Relaxed surfaces of SnCrAsO6 (P312)

Miller indices refer to the conventional cell with roughly a = 4.9 Å, c = 4.3 Å. A slab's termination, or an adsorbate's site, needn't be the most stable one. Unless it was free, the lattice is the bulk crystal's, which may come from another functional.

A (11-22) slab with H2O added as an adsorbate (10 As, 10 Cr, 2 H, 61 O and 10 Sn atoms), relaxed in r2SCAN+U with the first 32 atoms held:
93
Lattice="8.5067 0 0 0 13.1943 0 0 0 21.3833" pbc="T T F"
O 4.522 0.027 5.458
O 4.1 7.36 5.639
O 4.555 9.689 5.701
O 1.846 0.239 5.841
O 1.63 6.56 5.889
O 4.045 2.43 5.971
Sn 4.181 4.878 6.041
O 6.678 6.736 5.972
O 7.027 0.053 6.053
Cr 5.767 1.329 6.154
Cr 5.82 8.321 6.155
As 2.605 7.884 6.259
O 1.663 9.29 6.265
O 7.182 9.356 6.287
Sn 4.423 11.5 6.282
As 2.579 1.665 6.37
O 6.851 2.676 6.38
O 1.381 2.848 6.377
O 8.293 4.983 7.396
O 0.036 11.57 7.397
O 5.67 5 7.594
O 2.863 11.444 7.603
O 5.958 11.461 7.571
O 2.752 4.811 7.714
As 6.979 6.235 7.685
Sn 0.078 9.492 7.727
Cr 1.489 12.811 7.705
Sn 8.363 2.927 7.777
Cr 1.321 6.112 7.774
As 7.213 12.78 7.754
O 2.854 1.015 7.986
O 2.77 7.525 7.985
O 5.751 0.831 7.971
O 8.5 0.834 8.037
O 8.384 7.413 7.952
O 5.729 7.655 7.96
O 4.158 3.156 9.099
O 4.216 9.765 9.084
O 1.427 3.11 9.225
O 1.543 9.711 9.188
O 7.008 3.02 9.339
Sn 4.323 1.119 9.429
As 2.757 4.369 9.448
Cr 5.612 4.408 9.444
Sn 4.283 7.669 9.39
O 7.115 9.627 9.354
As 2.867 10.992 9.381
Cr 5.742 10.998 9.445
O 6.957 5.836 9.514
O 7.154 12.353 9.537
O 1.565 12.255 9.606
O 1.406 5.645 9.668
O 4.219 12.214 9.653
O 4.134 5.637 9.78
O 2.857 1.226 10.838
O 2.791 7.755 10.8
O 8.449 7.956 10.835
O 5.798 1.22 10.852
O 8.425 1.376 10.894
O 5.685 7.957 10.915
Cr 1.404 2.603 11.143
As 7.058 2.609 11.141
Sn 8.357 5.853 11.052
Cr 1.438 9.177 11.097
As 7.134 9.221 11.125
O 2.826 10.51 11.14
Sn 0.082 12.5 11.133
O 2.792 3.946 11.189
O 5.729 3.813 11.293
O 5.81 10.508 11.338
O 8.378 3.805 11.474
O 8.492 10.414 11.458
As 2.549 7.121 12.418
O 4.292 12.685 12.416
As 2.849 0.734 12.53
O 1.364 5.946 12.487
O 6.864 6.079 12.479
O 1.657 12.651 12.52
Cr 5.879 0.629 12.642
Sn 4.174 10.695 12.63
O 7.113 12.63 12.55
Cr 5.803 7.398 12.711
O 7.024 8.69 12.817
O 6.807 2.122 12.87
Sn 4.207 3.812 12.879
O 1.817 2.062 12.96
O 4.041 6.535 12.954
O 1.922 8.583 12.97
O 4.254 1.624 13.219
O 4.705 8.96 13.524
H 3.975 8.836 14.149
H 2.379 11.386 14.163
O 3.217 10.937 14.337

A (11-22) slab with H2O added as an adsorbate (10 As, 10 Cr, 2 H, 61 O and 10 Sn atoms), relaxed in r2SCAN+U with the first 32 atoms held:
93
Lattice="8.5067 0 0 0 13.1943 0 0 0 21.3833" pbc="T T F"
O 4.522 0.027 5.458
O 4.1 7.36 5.639
O 4.555 9.689 5.701
O 1.846 0.239 5.841
O 1.63 6.56 5.889
O 4.045 2.43 5.971
Sn 4.181 4.878 6.041
O 6.678 6.736 5.972
O 7.027 0.053 6.053
Cr 5.767 1.329 6.154
Cr 5.82 8.321 6.155
As 2.605 7.884 6.259
O 1.663 9.29 6.265
O 7.182 9.356 6.287
Sn 4.423 11.5 6.282
As 2.579 1.665 6.37
O 6.851 2.676 6.38
O 1.381 2.848 6.377
O 8.293 4.983 7.396
O 0.036 11.57 7.397
O 5.67 5 7.594
O 2.863 11.444 7.603
O 5.958 11.461 7.571
O 2.752 4.811 7.714
As 6.979 6.235 7.685
Sn 0.078 9.492 7.727
Cr 1.489 12.811 7.705
Sn 8.363 2.927 7.777
Cr 1.321 6.112 7.774
As 7.213 12.78 7.754
O 2.854 1.015 7.986
O 2.77 7.525 7.985
O 8.384 7.409 7.947
O 5.741 0.825 7.973
O 8.5 0.835 8.036
O 5.722 7.648 7.959
O 4.148 3.15 9.116
O 4.215 9.769 9.089
O 1.423 3.099 9.237
O 1.556 9.708 9.178
O 6.996 3 9.347
O 7.128 9.617 9.31
Sn 4.309 1.115 9.44
Cr 5.609 4.404 9.445
Sn 4.287 7.665 9.408
As 2.863 10.991 9.376
Cr 5.754 10.991 9.406
As 2.743 4.373 9.456
O 6.956 5.828 9.518
O 7.152 12.354 9.529
O 1.562 12.251 9.603
O 1.396 5.638 9.679
O 4.225 12.208 9.693
O 4.128 5.627 9.79
O 2.81 7.777 10.836
O 8.454 7.949 10.814
O 2.841 1.169 10.871
O 5.767 1.19 10.883
O 8.406 1.356 10.905
O 5.682 7.991 10.918
As 7.045 2.586 11.148
Sn 8.333 5.856 11.092
Cr 1.441 9.177 11.089
As 7.148 9.188 11.081
O 2.823 10.525 11.145
Sn 0.056 12.474 11.134
Cr 1.391 2.581 11.156
O 2.78 3.925 11.202
O 5.727 3.806 11.3
O 5.905 10.549 11.257
O 8.498 10.408 11.412
O 8.364 3.787 11.489
O 1.364 5.973 12.497
O 6.854 6.144 12.501
As 2.547 7.167 12.47
Sn 4.322 10.566 12.478
O 1.612 12.604 12.534
As 2.773 0.695 12.576
O 7.082 12.603 12.563
Cr 5.85 0.603 12.682
Cr 5.775 7.49 12.811
O 7.02 8.783 12.806
O 4.238 12.51 12.81
O 6.79 2.083 12.882
Sn 4.205 3.848 12.852
O 1.752 2.023 12.988
O 4.018 6.512 12.961
O 1.822 8.611 12.965
O 4.208 1.571 13.179
O 4.537 8.994 13.52
O 6.013 7.321 14.856
H 6.952 7.444 15.047
H 5.565 8.157 15.078

A (11-22) slab with H2O added as an adsorbate (10 As, 10 Cr, 2 H, 61 O and 10 Sn atoms), relaxed in r2SCAN+U with the first 32 atoms held:
93
Lattice="8.5067 0 0 0 13.1943 0 0 0 21.3833" pbc="T T F"
O 4.522 0.027 5.458
O 4.1 7.36 5.639
O 4.555 9.689 5.701
O 1.846 0.239 5.841
O 1.63 6.56 5.889
O 4.045 2.43 5.971
Sn 4.181 4.878 6.041
O 6.678 6.736 5.972
O 7.027 0.053 6.053
Cr 5.767 1.329 6.154
Cr 5.82 8.321 6.155
As 2.605 7.884 6.259
O 1.663 9.29 6.265
O 7.182 9.356 6.287
Sn 4.423 11.5 6.282
As 2.579 1.665 6.37
O 6.851 2.676 6.38
O 1.381 2.848 6.377
O 8.293 4.983 7.396
O 0.036 11.57 7.397
O 5.67 5 7.594
O 2.863 11.444 7.603
O 5.958 11.461 7.571
O 2.752 4.811 7.714
As 6.979 6.235 7.685
Sn 0.078 9.492 7.727
Cr 1.489 12.811 7.705
Sn 8.363 2.927 7.777
Cr 1.321 6.112 7.774
As 7.213 12.78 7.754
O 2.854 1.015 7.986
O 2.77 7.525 7.985
O 8.384 7.411 7.945
O 5.746 0.827 7.972
O 8.5 0.834 8.037
O 5.726 7.653 7.959
O 4.152 3.151 9.11
O 4.219 9.766 9.084
O 1.426 3.1 9.235
O 1.559 9.708 9.179
O 6.999 3.003 9.343
O 7.141 9.637 9.325
Sn 4.318 1.118 9.436
Cr 5.61 4.404 9.443
Sn 4.281 7.666 9.394
As 2.872 10.991 9.381
Cr 5.752 10.994 9.421
As 2.744 4.376 9.456
O 6.956 5.828 9.514
O 7.15 12.359 9.531
O 1.565 12.255 9.607
O 1.396 5.64 9.677
O 4.224 12.212 9.679
O 4.131 5.633 9.783
O 2.813 7.765 10.842
O 8.461 7.957 10.799
O 2.854 1.177 10.869
O 5.783 1.197 10.874
O 8.423 1.363 10.899
O 5.706 7.98 10.879
As 7.053 2.595 11.145
Sn 8.322 5.862 11.095
Cr 1.448 9.166 11.075
As 7.163 9.218 11.099
O 2.831 10.518 11.139
Sn 0.062 12.491 11.11
Cr 1.402 2.592 11.156
O 2.795 3.93 11.199
O 5.734 3.81 11.295
O 5.885 10.54 11.281
O 0.018 10.421 11.43
O 8.371 3.791 11.48
O 1.356 5.939 12.486
O 6.821 6.137 12.489
As 2.551 7.112 12.456
As 2.83 0.73 12.573
Sn 4.274 10.578 12.561
O 1.623 12.647 12.553
O 7.119 12.612 12.557
Cr 5.878 0.605 12.669
Cr 5.737 7.505 12.704
O 4.288 12.566 12.676
O 7.037 8.752 12.793
O 6.808 2.096 12.876
Sn 4.226 3.864 12.869
O 4.019 6.428 12.919
O 1.793 2.045 12.985
O 1.787 8.539 12.97
O 4.248 1.594 13.206
O 4.556 8.849 13.36
H 2.058 11.424 13.6
H 2.242 9.87 13.933
O 2.67 10.759 14.021

A (11-22) slab with NH3 added as an adsorbate (10 As, 10 Cr, 3 H, 1 N, 60 O and 10 Sn atoms), relaxed in r2SCAN+U with the first 32 atoms held:
94
Lattice="8.5067 0 0 0 13.1943 0 0 0 21.3833" pbc="T T F"
O 4.522 0.027 5.458
O 4.1 7.36 5.639
O 4.555 9.689 5.701
O 1.846 0.239 5.841
O 1.63 6.56 5.889
O 4.045 2.43 5.971
Sn 4.181 4.878 6.041
O 6.678 6.736 5.972
O 7.027 0.053 6.053
Cr 5.767 1.329 6.154
Cr 5.82 8.321 6.155
As 2.605 7.884 6.259
O 1.663 9.29 6.265
O 7.182 9.356 6.287
Sn 4.423 11.5 6.282
As 2.579 1.665 6.37
O 6.851 2.676 6.38
O 1.381 2.848 6.377
O 8.293 4.983 7.396
O 0.036 11.57 7.397
O 5.67 5 7.594
O 2.863 11.444 7.603
O 5.958 11.461 7.571
O 2.752 4.811 7.714
As 6.979 6.235 7.685
Sn 0.078 9.492 7.727
Cr 1.489 12.811 7.705
Sn 8.363 2.927 7.777
Cr 1.321 6.112 7.774
As 7.213 12.78 7.754
O 2.854 1.015 7.986
O 2.77 7.525 7.985
O 8.384 7.409 7.947
O 5.741 0.826 7.973
O 8.5 0.836 8.036
O 5.721 7.648 7.958
O 4.147 3.149 9.117
O 4.215 9.77 9.09
O 1.423 3.097 9.238
O 1.557 9.706 9.178
O 6.995 2.997 9.348
O 7.129 9.619 9.307
Sn 4.309 1.114 9.439
Cr 5.609 4.402 9.444
Sn 4.29 7.666 9.412
As 2.863 10.989 9.375
Cr 5.755 10.993 9.406
As 2.742 4.375 9.456
O 6.954 5.828 9.517
O 7.152 12.355 9.528
O 1.562 12.252 9.602
O 1.395 5.636 9.68
O 4.224 12.208 9.693
O 4.127 5.625 9.792
O 2.814 7.773 10.845
O 8.452 7.949 10.812
O 2.84 1.168 10.872
O 5.767 1.183 10.882
O 8.406 1.351 10.906
O 5.677 8.009 10.92
As 7.044 2.581 11.148
Sn 8.327 5.858 11.099
Cr 1.44 9.173 11.091
As 7.142 9.184 11.079
O 2.82 10.525 11.143
Sn 0.058 12.468 11.129
Cr 1.389 2.578 11.156
O 2.779 3.923 11.205
O 5.722 3.797 11.297
O 5.914 10.56 11.257
O 8.499 10.407 11.408
O 8.361 3.781 11.493
O 1.362 5.972 12.504
O 6.841 6.141 12.497
As 2.547 7.168 12.48
Sn 4.325 10.559 12.466
O 1.612 12.601 12.534
As 2.772 0.691 12.575
O 7.09 12.604 12.566
Cr 5.85 0.592 12.679
Sn 4.203 3.839 12.842
Cr 5.779 7.51 12.848
O 7.029 8.791 12.81
O 4.24 12.503 12.809
O 6.784 2.078 12.883
O 1.751 2.02 12.989
O 4.008 6.507 12.999
O 1.814 8.61 12.968
O 4.206 1.566 13.18
O 4.529 8.982 13.501
N 6.112 7.231 14.877
H 6.574 6.347 15.054
H 6.721 7.989 15.165
H 5.246 7.292 15.399

A (11-22) slab with NH3 added as an adsorbate (10 As, 10 Cr, 3 H, 1 N, 60 O and 10 Sn atoms), relaxed in r2SCAN+U with the first 32 atoms held:
94
Lattice="8.5067 0 0 0 13.1943 0 0 0 21.3833" pbc="T T F"
O 4.522 0.027 5.458
O 4.1 7.36 5.639
O 4.555 9.689 5.701
O 1.846 0.239 5.841
O 1.63 6.56 5.889
O 4.045 2.43 5.971
Sn 4.181 4.878 6.041
O 6.678 6.736 5.972
O 7.027 0.053 6.053
Cr 5.767 1.329 6.154
Cr 5.82 8.321 6.155
As 2.605 7.884 6.259
O 1.663 9.29 6.265
O 7.182 9.356 6.287
Sn 4.423 11.5 6.282
As 2.579 1.665 6.37
O 6.851 2.676 6.38
O 1.381 2.848 6.377
O 8.293 4.983 7.396
O 0.036 11.57 7.397
O 5.67 5 7.594
O 2.863 11.444 7.603
O 5.958 11.461 7.571
O 2.752 4.811 7.714
As 6.979 6.235 7.685
Sn 0.078 9.492 7.727
Cr 1.489 12.811 7.705
Sn 8.363 2.927 7.777
Cr 1.321 6.112 7.774
As 7.213 12.78 7.754
O 2.854 1.015 7.986
O 2.77 7.525 7.985
O 8.384 7.411 7.945
O 5.747 0.827 7.971
O 8.5 0.834 8.037
O 5.727 7.654 7.959
O 4.152 3.153 9.106
O 4.217 9.768 9.091
O 1.426 3.102 9.234
O 1.558 9.711 9.181
O 6.999 3.004 9.342
O 7.137 9.638 9.328
Sn 4.32 1.12 9.431
Cr 5.61 4.404 9.441
Sn 4.283 7.666 9.391
As 2.871 10.993 9.382
Cr 5.751 10.996 9.428
As 2.745 4.376 9.455
O 6.955 5.829 9.514
O 7.152 12.359 9.532
O 1.567 12.256 9.606
O 1.396 5.639 9.676
O 4.222 12.213 9.681
O 4.132 5.633 9.781
O 2.81 7.761 10.827
O 8.461 7.956 10.793
O 2.858 1.19 10.859
O 5.784 1.197 10.868
O 8.423 1.366 10.899
O 5.704 7.979 10.882
As 7.054 2.596 11.144
Sn 8.321 5.863 11.091
Cr 1.446 9.164 11.078
As 7.163 9.219 11.102
O 2.823 10.518 11.149
Sn 0.07 12.492 11.115
Cr 1.401 2.596 11.154
O 2.795 3.934 11.197
O 5.732 3.808 11.293
O 5.874 10.534 11.293
O 0.015 10.421 11.432
O 8.37 3.792 11.48
As 2.553 7.103 12.438
O 1.355 5.934 12.485
O 6.826 6.128 12.49
O 1.628 12.658 12.54
As 2.831 0.731 12.557
Sn 4.25 10.563 12.57
O 7.123 12.614 12.562
Cr 5.876 0.603 12.659
Cr 5.742 7.497 12.702
O 4.291 12.566 12.665
O 7.054 8.738 12.791
O 6.804 2.096 12.874
Sn 4.227 3.861 12.862
O 4.022 6.424 12.903
O 1.802 2.054 12.982
O 1.822 8.537 12.963
O 4.248 1.592 13.204
O 4.599 8.842 13.387
H 2.081 11.449 13.956
N 2.775 10.751 14.237
H 2.34 9.827 14.266
H 3.183 10.984 15.134

A (11-22) slab with NH3 added as an adsorbate (10 As, 10 Cr, 3 H, 1 N, 60 O and 10 Sn atoms), relaxed in r2SCAN+U with the first 32 atoms held:
94
Lattice="8.5067 0 0 0 13.1943 0 0 0 21.3833" pbc="T T F"
O 4.522 0.027 5.458
O 4.1 7.36 5.639
O 4.555 9.689 5.701
O 1.846 0.239 5.841
O 1.63 6.56 5.889
O 4.045 2.43 5.971
Sn 4.181 4.878 6.041
O 6.678 6.736 5.972
O 7.027 0.053 6.053
Cr 5.767 1.329 6.154
Cr 5.82 8.321 6.155
As 2.605 7.884 6.259
O 1.663 9.29 6.265
O 7.182 9.356 6.287
Sn 4.423 11.5 6.282
As 2.579 1.665 6.37
O 6.851 2.676 6.38
O 1.381 2.848 6.377
O 8.293 4.983 7.396
O 0.036 11.57 7.397
O 5.67 5 7.594
O 2.863 11.444 7.603
O 5.958 11.461 7.571
O 2.752 4.811 7.714
As 6.979 6.235 7.685
Sn 0.078 9.492 7.727
Cr 1.489 12.811 7.705
Sn 8.363 2.927 7.777
Cr 1.321 6.112 7.774
As 7.213 12.78 7.754
O 2.854 1.015 7.986
O 2.77 7.525 7.985
O 8.389 7.415 7.946
O 5.742 0.825 7.972
O 8.499 0.832 8.047
O 5.727 7.652 7.956
O 4.16 3.154 9.112
O 4.217 9.769 9.066
O 1.413 3.131 9.21
O 1.542 9.727 9.194
O 7.116 9.636 9.339
Sn 4.314 1.12 9.442
O 6.977 2.967 9.361
As 2.777 4.393 9.435
Cr 5.642 4.406 9.447
Sn 4.281 7.671 9.388
As 2.877 10.975 9.404
Cr 5.728 10.987 9.439
O 7.013 5.8 9.515
O 7.134 12.359 9.525
O 1.578 12.27 9.595
O 1.433 5.658 9.664
O 4.213 12.227 9.715
O 4.148 5.629 9.757
O 2.796 1.262 10.847
O 2.844 7.809 10.824
O 5.762 7.871 10.831
O 5.721 1.155 10.935
O 8.403 1.382 10.904
O 8.436 7.968 10.857
Sn 0.085 12.462 11.012
Cr 1.334 2.666 11.097
Sn 8.465 5.877 11.116
Cr 1.433 9.178 11.121
As 7.109 9.202 11.117
As 7.002 2.557 11.177
O 2.76 3.956 11.162
O 2.845 10.548 11.171
O 5.71 3.805 11.306
O 5.761 10.455 11.307
O 8.33 3.792 11.498
O 8.462 10.4 11.454
As 2.571 0.814 12.521
O 1.551 6.005 12.473
O 6.977 6.03 12.514
As 2.752 7.253 12.499
O 1.597 12.641 12.473
O 7.279 12.634 12.483
Cr 5.807 7.282 12.62
Cr 5.924 0.427 12.725
O 4.147 6.142 12.69
Sn 4.147 3.979 12.793
O 6.843 8.712 12.834
Sn 4.218 10.382 12.761
O 6.72 1.995 12.91
O 1.722 8.558 12.944
O 1.731 2.178 12.996
O 4.255 8.396 13.102
O 4.064 0.715 13.252
O 5.357 11.837 13.69
H 2.198 11.375 13.965
N 2.96 10.804 14.329
H 4.705 12.018 14.392
H 2.509 9.92 14.558

A (11-22) slab with NH3 added as an adsorbate (10 As, 10 Cr, 3 H, 1 N, 60 O and 10 Sn atoms), relaxed in r2SCAN+U with the first 32 atoms held:
94
Lattice="8.5067 0 0 0 13.1943 0 0 0 21.3833" pbc="T T F"
O 4.522 0.027 5.458
O 4.1 7.36 5.639
O 4.555 9.689 5.701
O 1.846 0.239 5.841
O 1.63 6.56 5.889
O 4.045 2.43 5.971
Sn 4.181 4.878 6.041
O 6.678 6.736 5.972
O 7.027 0.053 6.053
Cr 5.767 1.329 6.154
Cr 5.82 8.321 6.155
As 2.605 7.884 6.259
O 1.663 9.29 6.265
O 7.182 9.356 6.287
Sn 4.423 11.5 6.282
As 2.579 1.665 6.37
O 6.851 2.676 6.38
O 1.381 2.848 6.377
O 8.293 4.983 7.396
O 0.036 11.57 7.397
O 5.67 5 7.594
O 2.863 11.444 7.603
O 5.958 11.461 7.571
O 2.752 4.811 7.714
As 6.979 6.235 7.685
Sn 0.078 9.492 7.727
Cr 1.489 12.811 7.705
Sn 8.363 2.927 7.777
Cr 1.321 6.112 7.774
As 7.213 12.78 7.754
O 2.854 1.015 7.986
O 2.77 7.525 7.985
O 8.384 7.409 7.948
O 5.741 0.826 7.973
O 8.5 0.836 8.036
O 5.722 7.648 7.958
O 4.147 3.149 9.118
O 4.215 9.77 9.09
O 1.423 3.098 9.239
O 1.556 9.706 9.178
O 6.995 2.997 9.348
O 7.13 9.619 9.307
Sn 4.309 1.113 9.439
Cr 5.609 4.403 9.443
Sn 4.29 7.667 9.411
As 2.863 10.99 9.376
Cr 5.755 10.992 9.406
As 2.742 4.375 9.456
O 6.955 5.827 9.517
O 7.151 12.355 9.528
O 1.561 12.252 9.602
O 1.395 5.637 9.68
O 4.224 12.208 9.694
O 4.127 5.626 9.791
O 2.815 7.773 10.845
O 8.453 7.948 10.813
O 2.84 1.17 10.872
O 5.766 1.186 10.882
O 8.406 1.353 10.907
O 5.681 8.002 10.916
As 7.044 2.582 11.147
Sn 8.327 5.859 11.097
Cr 1.44 9.173 11.09
As 7.143 9.183 11.08
O 2.819 10.527 11.143
Sn 0.057 12.468 11.13
Cr 1.388 2.58 11.156
O 2.78 3.924 11.205
O 5.723 3.8 11.297
O 5.913 10.557 11.257
O 8.499 10.405 11.409
O 8.361 3.784 11.491
O 1.361 5.971 12.5
O 6.843 6.137 12.495
As 2.547 7.166 12.478
Sn 4.325 10.56 12.468
O 1.612 12.603 12.536
As 2.771 0.694 12.575
O 7.088 12.603 12.566
Cr 5.85 0.595 12.68
Sn 4.204 3.841 12.836
Cr 5.779 7.504 12.843
O 7.028 8.788 12.81
O 4.242 12.505 12.813
O 6.785 2.081 12.883
O 1.751 2.023 12.99
O 4.008 6.497 12.989
O 1.812 8.606 12.97
O 4.206 1.569 13.18
O 4.523 8.973 13.49
N 6.099 7.215 14.871
H 6.414 6.271 15.062
H 6.829 7.866 15.14
H 5.259 7.425 15.398

A (11-22) slab with NH3 added as an adsorbate (10 As, 10 Cr, 3 H, 1 N, 60 O and 10 Sn atoms), relaxed in r2SCAN+U with the first 32 atoms held:
94
Lattice="8.5067 0 0 0 13.1943 0 0 0 21.3833" pbc="T T F"
O 4.522 0.027 5.458
O 4.1 7.36 5.639
O 4.555 9.689 5.701
O 1.846 0.239 5.841
O 1.63 6.56 5.889
O 4.045 2.43 5.971
Sn 4.181 4.878 6.041
O 6.678 6.736 5.972
O 7.027 0.053 6.053
Cr 5.767 1.329 6.154
Cr 5.82 8.321 6.155
As 2.605 7.884 6.259
O 1.663 9.29 6.265
O 7.182 9.356 6.287
Sn 4.423 11.5 6.282
As 2.579 1.665 6.37
O 6.851 2.676 6.38
O 1.381 2.848 6.377
O 8.293 4.983 7.396
O 0.036 11.57 7.397
O 5.67 5 7.594
O 2.863 11.444 7.603
O 5.958 11.461 7.571
O 2.752 4.811 7.714
As 6.979 6.235 7.685
Sn 0.078 9.492 7.727
Cr 1.489 12.811 7.705
Sn 8.363 2.927 7.777
Cr 1.321 6.112 7.774
As 7.213 12.78 7.754
O 2.854 1.015 7.986
O 2.77 7.525 7.985
O 8.383 7.409 7.948
O 5.741 0.822 7.97
O 8.5 0.835 8.036
O 5.723 7.65 7.961
O 4.143 3.153 9.118
O 4.217 9.764 9.09
O 1.419 3.101 9.238
O 1.56 9.704 9.179
O 6.986 2.996 9.342
O 7.138 9.62 9.312
Cr 5.608 4.402 9.444
Sn 4.274 7.66 9.395
As 2.865 10.992 9.375
Cr 5.756 10.991 9.405
Sn 4.326 1.117 9.454
As 2.74 4.372 9.456
O 6.954 5.828 9.522
O 7.15 12.354 9.524
O 1.562 12.25 9.602
O 1.395 5.639 9.68
O 4.225 12.204 9.698
O 4.127 5.629 9.79
O 2.817 7.768 10.846
O 8.46 7.945 10.817
O 2.837 1.176 10.871
O 5.762 1.184 10.904
O 8.404 1.36 10.898
O 5.687 7.999 10.895
As 7.015 2.556 11.144
Sn 8.324 5.845 11.1
Cr 1.453 9.169 11.09
As 7.178 9.208 11.085
O 2.828 10.523 11.144
Sn 0.054 12.486 11.124
Cr 1.376 2.588 11.156
O 2.773 3.93 11.205
O 5.717 3.805 11.298
O 5.919 10.551 11.254
O 0.01 10.409 11.414
O 8.344 3.783 11.482
O 1.354 5.967 12.504
O 6.811 6.162 12.503
As 2.54 7.159 12.48
Sn 4.332 10.567 12.469
O 1.616 12.606 12.535
As 2.77 0.702 12.572
O 7.114 12.587 12.557
Cr 5.73 7.518 12.719
Cr 5.879 0.597 12.822
Sn 4.203 3.848 12.832
O 7.012 8.772 12.795
O 6.809 2.107 12.897
O 4.239 12.497 12.862
O 1.737 2.022 12.99
O 4.015 6.485 12.959
O 1.823 8.607 12.969
O 4.191 1.575 13.193
O 4.534 8.933 13.439
N 6.186 0.358 14.866
H 6.812 12.764 14.999
H 6.656 1.199 15.187
H 5.339 0.225 15.406

A (11-22) slab (10 As, 10 Cr, 60 O and 10 Sn atoms), relaxed in r2SCAN+U with the first 32 atoms held:
90
Lattice="8.5067 0 0 0 13.1943 0 0 0 21.3833" pbc="T T F"
O 4.522 0.027 5.458
O 4.1 7.36 5.639
O 4.555 9.689 5.701
O 1.846 0.239 5.841
O 1.63 6.56 5.889
O 4.045 2.43 5.971
Sn 4.181 4.878 6.041
O 6.678 6.736 5.972
O 7.027 0.053 6.053
Cr 5.767 1.329 6.154
Cr 5.82 8.321 6.155
As 2.605 7.884 6.259
O 1.663 9.29 6.265
O 7.182 9.356 6.287
Sn 4.423 11.5 6.282
As 2.579 1.665 6.37
O 6.851 2.676 6.38
O 1.381 2.848 6.377
O 8.293 4.983 7.396
O 0.036 11.57 7.397
O 5.67 5 7.594
O 2.863 11.444 7.603
O 5.958 11.461 7.571
O 2.752 4.811 7.714
As 6.979 6.235 7.685
Sn 0.078 9.492 7.727
Cr 1.489 12.811 7.705
Sn 8.363 2.927 7.777
Cr 1.321 6.112 7.774
As 7.213 12.78 7.754
O 2.854 1.015 7.986
O 2.77 7.525 7.985
O 8.384 7.41 7.947
O 5.741 0.825 7.973
O 8.5 0.835 8.036
O 5.723 7.65 7.961
O 4.148 3.151 9.115
O 4.219 9.766 9.087
O 1.422 3.1 9.236
O 1.562 9.707 9.179
O 6.994 2.999 9.348
O 7.14 9.623 9.312
Sn 4.31 1.116 9.442
Cr 5.61 4.403 9.446
Sn 4.275 7.662 9.397
As 2.866 10.991 9.377
Cr 5.758 10.992 9.406
As 2.742 4.374 9.457
O 6.958 5.828 9.521
O 7.154 12.355 9.529
O 1.564 12.252 9.603
O 1.396 5.639 9.679
O 4.227 12.208 9.691
O 4.129 5.628 9.787
O 2.819 7.77 10.843
O 8.465 7.952 10.812
O 2.84 1.172 10.871
O 5.767 1.186 10.884
O 8.407 1.36 10.904
O 5.693 7.995 10.89
Sn 8.332 5.859 11.103
Cr 1.458 9.172 11.093
As 7.179 9.209 11.086
O 2.835 10.524 11.145
Sn 0.064 12.482 11.131
Cr 1.389 2.585 11.155
As 7.041 2.586 11.15
O 2.78 3.927 11.202
O 5.724 3.805 11.301
O 5.919 10.551 11.255
O 0.012 10.414 11.417
O 8.36 3.789 11.491
O 1.363 5.969 12.499
O 6.817 6.157 12.497
As 2.55 7.16 12.482
Sn 4.337 10.556 12.481
O 1.62 12.604 12.532
As 2.77 0.701 12.578
O 7.094 12.602 12.558
Cr 5.855 0.593 12.685
Cr 5.736 7.512 12.716
O 7.011 8.771 12.792
O 4.256 12.492 12.823
O 6.789 2.08 12.882
Sn 4.201 3.846 12.86
O 4.022 6.471 12.945
O 1.752 2.03 12.986
O 1.825 8.607 12.965
O 4.207 1.556 13.18
O 4.524 8.908 13.419
